Relaxed structures: ZrSe3 on MoS2

In the stack, the two sheets are strained by up to about 3% to share a cell.

The stack (Mo12S24Se30Zr10), relaxed in r2SCAN+rVV10:
76
Lattice="9.4095 0 0 -3.2609 11.0187 0 0 0 26.7929" pbc="T T F"
S 1.558 0.917 6.99
S 4.699 0.921 6.994
S 7.831 0.921 7
S -0.042 3.673 6.994
S 3.097 3.675 6.992
S 6.234 3.674 6.999
S -1.641 6.43 6.996
S 1.496 6.429 6.99
S 4.636 6.429 6.999
S -0.103 9.181 6.99
S 3.038 9.184 6.996
S 6.167 9.185 6.998
Mo 1.536 2.75 8.55
Mo -0.127 11.014 8.548
Mo 4.671 2.753 8.557
Mo 7.808 2.752 8.561
Mo -0.064 5.508 8.554
Mo 3.07 5.508 8.553
Mo 6.21 5.505 8.561
Mo -1.665 8.263 8.555
Mo 1.473 8.26 8.55
Mo 4.61 8.26 8.562
Mo 3.01 11.015 8.56
Mo 6.146 11.017 8.559
S 1.565 0.918 10.111
S 4.688 0.918 10.112
S 7.833 0.921 10.127
S -0.034 3.675 10.112
S 3.091 3.676 10.11
S 6.232 3.673 10.127
S -1.637 6.433 10.119
S 1.495 6.432 10.112
S 4.631 6.424 10.122
S -0.1 9.183 10.108
S 3.029 9.179 10.119
S 6.171 9.188 10.123
Se 5.556 1.071 13.573
Se 0.615 1.362 13.586
Se -0.759 3.269 13.574
Se 3.739 3.561 13.598
Se 2.366 5.468 13.556
Se 6.837 5.763 13.587
Se 5.476 7.679 13.561
Se 0.544 7.973 13.579
Se -0.825 9.884 13.565
Se 3.662 10.178 13.588
Zr 7.784 1.221 15.199
Zr 1.486 3.425 15.195
Zr 4.597 5.629 15.196
Zr -1.701 7.833 15.193
Zr 1.413 10.037 15.194
Se 3.078 1.221 16.173
Se 6.19 3.426 16.174
Se -0.108 5.629 16.172
Se 3.003 7.833 16.172
Se 6.115 10.036 16.173
Se 6.224 0.123 17.173
Se -0.072 2.328 17.174
Se 3.038 4.531 17.173
Se 6.151 6.735 17.172
Se -0.148 8.938 17.171
Zr 1.52 0.123 18.149
Zr 4.631 2.326 18.149
Zr 7.743 4.53 18.149
Zr 1.445 6.734 18.149
Zr 4.557 8.938 18.149
Se 3.754 0.28 19.783
Se 2.386 2.188 19.756
Se 6.866 2.483 19.783
Se 5.497 4.392 19.756
Se 0.568 4.687 19.783
Se -0.801 6.596 19.756
Se 3.679 6.891 19.783
Se 2.311 8.8 19.756
Se -2.618 9.095 19.783
Se 5.423 11.004 19.756
